Relaxed surfaces of LiPr2Ni2 (P4/mbm)

Miller indices refer to the conventional cell with roughly a = 7.5 Å, c = 3.8 Å. A slab's termination, or an adsorbate's site, needn't be the most stable one. Unless it was free, the lattice is the bulk crystal's, which may come from another functional.

A (110) slab (4 Li, 8 Ni and 8 Pr atoms), relaxed in r2SCAN with the first 6 atoms held:
20
Lattice="3.8471 0 0 0 10.6655 0 0 0 26.2255" pbc="T T F"
Ni 0 7.999 11.643
Pr 1.924 2.666 12.349
Li 0 0 13.113
Li 0 5.333 13.113
Pr 1.924 7.999 13.877
Ni 0 2.666 14.583
Li 0 10.369 7.806
Pr 1.924 2.788 8.715
Ni 0 8.233 9.342
Ni 0 1.451 10.139
Pr 1.924 6.221 10.311
Ni 0 3.91 10.482
Pr 1.924 9.936 10.459
Ni 0 9.243 15.744
Pr 1.924 4.603 15.767
Pr 1.924 0.888 15.915
Ni 0 6.784 16.087
Ni 0 2.9 16.883
Pr 1.924 8.121 17.511
Li 0 5.036 18.419

A (110) slab with N added as an adsorbate (8 Li, 1 N, 16 Ni and 16 Pr atoms), relaxed in r2SCAN with the first 26 atoms held:
41
Lattice="7.6941 0 0 0 10.6655 0 0 0 26.2255" pbc="T T F"
Li 0 10.369 6.556
Li 3.847 10.369 6.556
Pr 1.924 2.788 7.465
Pr 5.771 2.788 7.465
Ni 0 8.233 8.092
Ni 3.847 8.233 8.092
Ni 0 1.451 8.889
Ni 3.847 1.451 8.889
Pr 1.924 6.221 9.061
Pr 5.771 6.221 9.061
Ni 0 3.91 9.232
Ni 3.847 3.91 9.232
Pr 1.924 9.936 9.209
Pr 5.771 9.936 9.209
Ni 0 7.999 10.393
Ni 3.847 7.999 10.393
Pr 1.924 2.666 11.099
Pr 5.771 2.666 11.099
Li 0 0 11.863
Li 3.847 0 11.863
Li 0 5.333 11.863
Li 3.847 5.333 11.863
Pr 1.924 7.999 12.627
Pr 5.771 7.999 12.627
Ni 0 2.666 13.333
Ni 3.847 2.666 13.333
Ni 3.847 6.747 14.233
Ni 3.847 9.209 14.427
Ni 0 9.107 14.554
Pr 1.917 0.753 14.709
Pr 5.777 0.753 14.709
Pr 1.992 4.52 14.697
Pr 5.702 4.52 14.697
Ni 0 6.753 14.75
Ni 3.847 2.58 15.646
Ni 0 2.719 15.618
N 3.847 6.096 16.035
Pr 2.091 7.738 16.318
Pr 5.604 7.738 16.318
Li 3.847 4.64 17.309
Li 0 4.583 17.394

A (110) slab with N added as an adsorbate (8 Li, 1 N, 16 Ni and 16 Pr atoms), relaxed in r2SCAN with the first 26 atoms held:
41
Lattice="7.6941 0 0 0 10.6655 0 0 0 26.2255" pbc="T T F"
Li 0 10.369 6.556
Li 3.847 10.369 6.556
Pr 1.924 2.788 7.465
Pr 5.771 2.788 7.465
Ni 0 8.233 8.092
Ni 3.847 8.233 8.092
Ni 0 1.451 8.889
Ni 3.847 1.451 8.889
Pr 1.924 6.221 9.061
Pr 5.771 6.221 9.061
Ni 0 3.91 9.232
Ni 3.847 3.91 9.232
Pr 1.924 9.936 9.209
Pr 5.771 9.936 9.209
Ni 0 7.999 10.393
Ni 3.847 7.999 10.393
Pr 1.924 2.666 11.099
Pr 5.771 2.666 11.099
Li 0 0 11.863
Li 3.847 0 11.863
Li 0 5.333 11.863
Li 3.847 5.333 11.863
Pr 1.924 7.999 12.627
Pr 5.771 7.999 12.627
Ni 0 2.666 13.333
Ni 3.847 2.666 13.333
Ni 0 9.35 14.091
Pr 1.947 4.657 14.518
Pr 5.747 4.657 14.518
Ni 0 6.845 14.598
Ni 3.847 9.274 14.593
Ni 3.847 6.906 14.78
Pr 1.819 0.89 14.869
Pr 5.875 0.89 14.869
Ni 3.847 2.949 15.628
Ni 0 3.059 15.622
N 0 9.976 15.871
Pr 1.759 8.313 16.292
Pr 5.935 8.313 16.292
Li 3.847 5.07 17.217
Li 0 5.166 17.183

A (110) slab (8 Li, 16 Ni and 16 Pr atoms), relaxed in r2SCAN with the first 26 atoms held:
40
Lattice="7.6941 0 0 0 10.6655 0 0 0 26.2255" pbc="T T F"
Li 0 10.369 6.556
Li 3.847 10.369 6.556
Pr 1.924 2.788 7.465
Pr 5.771 2.788 7.465
Ni 0 8.233 8.092
Ni 3.847 8.233 8.092
Ni 0 1.451 8.889
Ni 3.847 1.451 8.889
Pr 1.924 6.221 9.061
Pr 5.771 6.221 9.061
Ni 0 3.91 9.232
Ni 3.847 3.91 9.232
Pr 1.924 9.936 9.209
Pr 5.771 9.936 9.209
Ni 0 7.999 10.393
Ni 3.847 7.999 10.393
Pr 1.924 2.666 11.099
Pr 5.771 2.666 11.099
Li 0 0 11.863
Li 3.847 0 11.863
Li 0 5.333 11.863
Li 3.847 5.333 11.863
Pr 1.924 7.999 12.627
Pr 5.771 7.999 12.627
Ni 0 2.666 13.333
Ni 3.847 2.666 13.333
Pr 1.923 4.597 14.52
Pr 5.771 4.597 14.52
Ni 0 9.245 14.503
Ni 3.847 9.248 14.511
Pr 1.922 0.882 14.665
Pr 5.772 0.882 14.665
Ni 0 6.789 14.805
Ni 3.847 6.795 14.787
Ni 0 2.891 15.637
Ni 3.847 2.897 15.635
Pr 1.923 8.105 16.261
Pr 5.771 8.105 16.261
Li 0 5.021 17.18
Li 3.847 5.017 17.185
